Relaxed structures from a DFT study of cyclo[CH(CH3)CH2CH2CH2CH2] adsorbed on Rh(111)

They can include metastable forms and reference structures, such as a clean host or a free molecule. Learned potentials proposed many of the starting structures, and made any amorphous part.

A slab (C6H12Rh64), relaxed in rev-vdW-DF2 with the first 32 atoms held:
82
Lattice="10.7803 0 0 -5.3901 9.336 0 0 0 25" pbc="T T F"
Rh 0 1.556 6
Rh 2.695 1.556 6
Rh 5.39 1.556 6
Rh 8.085 1.556 6
Rh -1.347 3.89 6
Rh 1.347 3.89 6
Rh 4.043 3.89 6
Rh 6.738 3.89 6
Rh -2.695 6.224 6
Rh 0 6.224 6
Rh 2.695 6.224 6
Rh 5.39 6.224 6
Rh -4.043 8.558 6
Rh -1.348 8.558 6
Rh 1.348 8.558 6
Rh 4.043 8.558 6
Rh 1.347 0.778 8.2
Rh 4.043 0.778 8.2
Rh 6.738 0.778 8.2
Rh 9.433 0.778 8.2
Rh 0 3.112 8.2
Rh 2.695 3.112 8.2
Rh 5.39 3.112 8.2
Rh 8.085 3.112 8.2
Rh -1.347 5.446 8.2
Rh 1.347 5.446 8.2
Rh 4.043 5.446 8.2
Rh 6.738 5.446 8.2
Rh -2.695 7.78 8.2
Rh 0 7.78 8.2
Rh 2.695 7.78 8.2
Rh 5.39 7.78 8.2
Rh 2.689 0.004 10.367
Rh 5.384 0.004 10.365
Rh 8.079 0.004 10.367
Rh 10.774 0.003 10.365
Rh 1.342 2.338 10.372
Rh 4.035 2.338 10.369
Rh 6.731 2.337 10.365
Rh 9.427 2.337 10.365
Rh -0.005 4.671 10.367
Rh 2.689 4.671 10.372
Rh 5.384 4.671 10.367
Rh 8.079 4.671 10.363
Rh -1.353 7.005 10.363
Rh 1.342 7.005 10.365
Rh 4.037 7.005 10.365
Rh 6.732 7.005 10.365
Rh -0.013 1.555 12.53
Rh 2.693 1.551 12.541
Rh 5.392 1.555 12.53
Rh 8.078 1.56 12.534
Rh -1.365 3.893 12.528
Rh 1.333 3.898 12.547
Rh 4.046 3.895 12.541
Rh 6.734 3.894 12.531
Rh -2.704 6.229 12.532
Rh -0.012 6.237 12.528
Rh 2.689 6.236 12.53
Rh 5.383 6.231 12.532
Rh -4.052 8.561 12.532
Rh -1.353 8.559 12.531
Rh 1.341 8.562 12.534
Rh 4.035 8.562 12.534
H 1.191 3.97 14.539
H 2.877 1.684 14.806
H 4.014 3.688 14.808
H 0.618 1.841 15.588
H 2.724 5.547 15.599
C 1.188 3.968 15.682
H -0.975 4.174 15.737
H -0.096 5.721 15.743
C 2.798 2.162 15.816
C 3.563 3.509 15.818
C 1.328 2.507 16.107
C 2.515 4.594 16.113
C -0.075 4.684 16.116
H 3.216 1.425 16.517
H 4.41 3.526 16.518
H 1.118 2.433 17.19
H -0.137 4.715 17.217
H 2.468 4.807 17.196

A slab (C6H12Rh64), relaxed in rev-vdW-DF2 with the first 32 atoms held:
82
Lattice="10.7803 0 0 -5.3901 9.336 0 0 0 25" pbc="T T F"
Rh 0 1.556 6
Rh 2.695 1.556 6
Rh 5.39 1.556 6
Rh 8.085 1.556 6
Rh -1.347 3.89 6
Rh 1.347 3.89 6
Rh 4.043 3.89 6
Rh 6.738 3.89 6
Rh -2.695 6.224 6
Rh 0 6.224 6
Rh 2.695 6.224 6
Rh 5.39 6.224 6
Rh -4.043 8.558 6
Rh -1.348 8.558 6
Rh 1.348 8.558 6
Rh 4.043 8.558 6
Rh 1.347 0.778 8.2
Rh 4.043 0.778 8.2
Rh 6.738 0.778 8.2
Rh 9.433 0.778 8.2
Rh 0 3.112 8.2
Rh 2.695 3.112 8.2
Rh 5.39 3.112 8.2
Rh 8.085 3.112 8.2
Rh -1.347 5.446 8.2
Rh 1.347 5.446 8.2
Rh 4.043 5.446 8.2
Rh 6.738 5.446 8.2
Rh -2.695 7.78 8.2
Rh 0 7.78 8.2
Rh 2.695 7.78 8.2
Rh 5.39 7.78 8.2
Rh 2.69 0.004 10.366
Rh 5.384 0.003 10.364
Rh 8.079 0.003 10.366
Rh 10.774 0.004 10.364
Rh 1.343 2.338 10.368
Rh 4.036 2.339 10.372
Rh 6.731 2.337 10.365
Rh 9.427 2.337 10.365
Rh -0.004 4.671 10.367
Rh 2.69 4.67 10.37
Rh 5.384 4.671 10.365
Rh 8.08 4.671 10.364
Rh -1.353 7.005 10.364
Rh 1.343 7.004 10.367
Rh 4.035 7.004 10.367
Rh 6.732 7.005 10.363
Rh -0.017 1.556 12.528
Rh 2.682 1.552 12.54
Rh 5.387 1.556 12.531
Rh 8.076 1.56 12.534
Rh -1.359 3.894 12.531
Rh 1.329 3.894 12.541
Rh 4.045 3.897 12.543
Rh 6.737 3.894 12.528
Rh -2.703 6.229 12.532
Rh -0.014 6.23 12.53
Rh 2.686 6.236 12.541
Rh 5.388 6.234 12.527
Rh -4.053 8.559 12.53
Rh -1.354 8.559 12.531
Rh 1.338 8.566 12.532
Rh 4.034 8.565 12.532
H 2.483 1.585 14.749
H 4.257 4.077 14.702
H 1.534 3.692 14.831
H 2.556 5.956 14.873
H 4.779 1.768 15.363
C 2.617 2.032 15.769
C 4.217 3.854 15.807
C 1.87 3.38 15.855
C 4.108 2.346 16.021
C 2.596 5.851 15.982
H 5.121 4.315 16.234
H 3.369 6.545 16.346
C 2.9 4.409 16.356
H 1.619 6.182 16.367
H 2.22 1.274 16.46
H 0.958 3.344 16.468
H 4.383 2.099 17.06
H 2.949 4.335 17.461

A slab (C6H12Rh64), relaxed in rev-vdW-DF2 with the first 32 atoms held:
82
Lattice="10.7803 0 0 -5.3901 9.336 0 0 0 25" pbc="T T F"
Rh 0 1.556 6
Rh 2.695 1.556 6
Rh 5.39 1.556 6
Rh 8.085 1.556 6
Rh -1.347 3.89 6
Rh 1.347 3.89 6
Rh 4.043 3.89 6
Rh 6.738 3.89 6
Rh -2.695 6.224 6
Rh 0 6.224 6
Rh 2.695 6.224 6
Rh 5.39 6.224 6
Rh -4.043 8.558 6
Rh -1.348 8.558 6
Rh 1.348 8.558 6
Rh 4.043 8.558 6
Rh 1.347 0.778 8.2
Rh 4.043 0.778 8.2
Rh 6.738 0.778 8.2
Rh 9.433 0.778 8.2
Rh 0 3.112 8.2
Rh 2.695 3.112 8.2
Rh 5.39 3.112 8.2
Rh 8.085 3.112 8.2
Rh -1.347 5.446 8.2
Rh 1.347 5.446 8.2
Rh 4.043 5.446 8.2
Rh 6.738 5.446 8.2
Rh -2.695 7.78 8.2
Rh 0 7.78 8.2
Rh 2.695 7.78 8.2
Rh 5.39 7.78 8.2
Rh 2.688 0.003 10.365
Rh 5.384 0.003 10.365
Rh 8.08 0.004 10.372
Rh 10.773 0.004 10.369
Rh 1.341 2.337 10.367
Rh 4.037 2.337 10.363
Rh 6.733 2.337 10.367
Rh 9.426 2.337 10.372
Rh -0.006 4.671 10.365
Rh 2.689 4.671 10.365
Rh 5.384 4.671 10.363
Rh 8.079 4.671 10.365
Rh -1.354 7.005 10.367
Rh 1.342 7.005 10.365
Rh 4.036 7.006 10.367
Rh 6.731 7.006 10.365
Rh 0.003 1.561 12.54
Rh 2.691 1.56 12.531
Rh 5.372 1.559 12.528
Rh 8.071 1.564 12.547
Rh -1.353 3.902 12.53
Rh 1.341 3.896 12.533
Rh 4.034 3.895 12.532
Rh 6.726 3.903 12.528
Rh -2.702 6.228 12.534
Rh -0.008 6.228 12.534
Rh 2.686 6.226 12.532
Rh 5.384 6.225 12.531
Rh -4.041 8.557 12.53
Rh -1.355 8.562 12.534
Rh 1.334 8.556 12.529
Rh 4.04 8.553 12.541
H 7.928 1.634 14.542
H -0.027 1.32 14.826
H 4.194 8.671 14.793
H -1.305 3.187 15.617
H 1.936 8.842 15.577
C 7.921 1.625 15.685
H 5.76 1.855 15.735
C -0.49 1.138 15.829
H 6.657 3.392 15.753
C 4.119 9.137 15.809
C 8.043 0.16 16.101
C 9.253 2.233 16.125
C 6.665 2.353 16.12
H 0.35 1.137 16.539
H 4.526 8.385 16.5
H 7.831 0.082 17.183
H 6.6 2.378 17.221
H 9.204 2.442 17.209

A slab (C6H12Rh64), relaxed in rev-vdW-DF2 with the first 32 atoms held:
82
Lattice="10.7803 0 0 -5.3901 9.336 0 0 0 25" pbc="T T F"
Rh 0 1.556 6
Rh 2.695 1.556 6
Rh 5.39 1.556 6
Rh 8.085 1.556 6
Rh -1.347 3.89 6
Rh 1.347 3.89 6
Rh 4.043 3.89 6
Rh 6.738 3.89 6
Rh -2.695 6.224 6
Rh 0 6.224 6
Rh 2.695 6.224 6
Rh 5.39 6.224 6
Rh -4.043 8.558 6
Rh -1.348 8.558 6
Rh 1.348 8.558 6
Rh 4.043 8.558 6
Rh 1.347 0.778 8.2
Rh 4.043 0.778 8.2
Rh 6.738 0.778 8.2
Rh 9.433 0.778 8.2
Rh 0 3.112 8.2
Rh 2.695 3.112 8.2
Rh 5.39 3.112 8.2
Rh 8.085 3.112 8.2
Rh -1.347 5.446 8.2
Rh 1.347 5.446 8.2
Rh 4.043 5.446 8.2
Rh 6.738 5.446 8.2
Rh -2.695 7.78 8.2
Rh 0 7.78 8.2
Rh 2.695 7.78 8.2
Rh 5.39 7.78 8.2
Rh 2.688 0.005 10.372
Rh 5.384 0.004 10.365
Rh 8.079 0.003 10.365
Rh 10.775 0.005 10.368
Rh 1.342 2.336 10.37
Rh 4.036 2.337 10.366
Rh 6.732 2.337 10.364
Rh 9.428 2.337 10.366
Rh -0.005 4.67 10.367
Rh 2.687 4.67 10.367
Rh 5.384 4.671 10.363
Rh 8.08 4.671 10.364
Rh -1.354 7.006 10.365
Rh 1.341 7.005 10.366
Rh 4.036 7.006 10.364
Rh 6.732 7.006 10.366
Rh -0.019 1.56 12.541
Rh 2.697 1.563 12.543
Rh 5.389 1.56 12.528
Rh 8.073 1.56 12.531
Rh -1.362 3.897 12.53
Rh 1.338 3.903 12.541
Rh 4.04 3.9 12.527
Rh 6.729 3.895 12.532
Rh -2.702 6.226 12.531
Rh -0.01 6.232 12.532
Rh 2.687 6.231 12.532
Rh 5.379 6.225 12.53
Rh -4.056 8.554 12.54
Rh -1.351 8.558 12.532
Rh 1.338 8.562 12.534
Rh 4.025 8.558 12.528
H 2.876 1.767 14.715
H 0.158 1.37 14.812
H -4.277 8.6 14.76
H 1.17 3.643 14.86
H -1.989 8.8 15.396
C 0.48 1.066 15.843
C 2.825 1.55 15.821
C -4.157 9.056 15.776
C 2.72 0.043 16.044
C 1.192 3.541 15.97
H 3.721 2.018 16.257
H 0.206 3.866 16.336
H 1.954 4.24 16.344
H -0.442 1.03 16.442
C 1.499 2.101 16.351
H -4.558 8.303 16.471
H -2.406 9.14 17.087
H 1.534 2.032 17.458
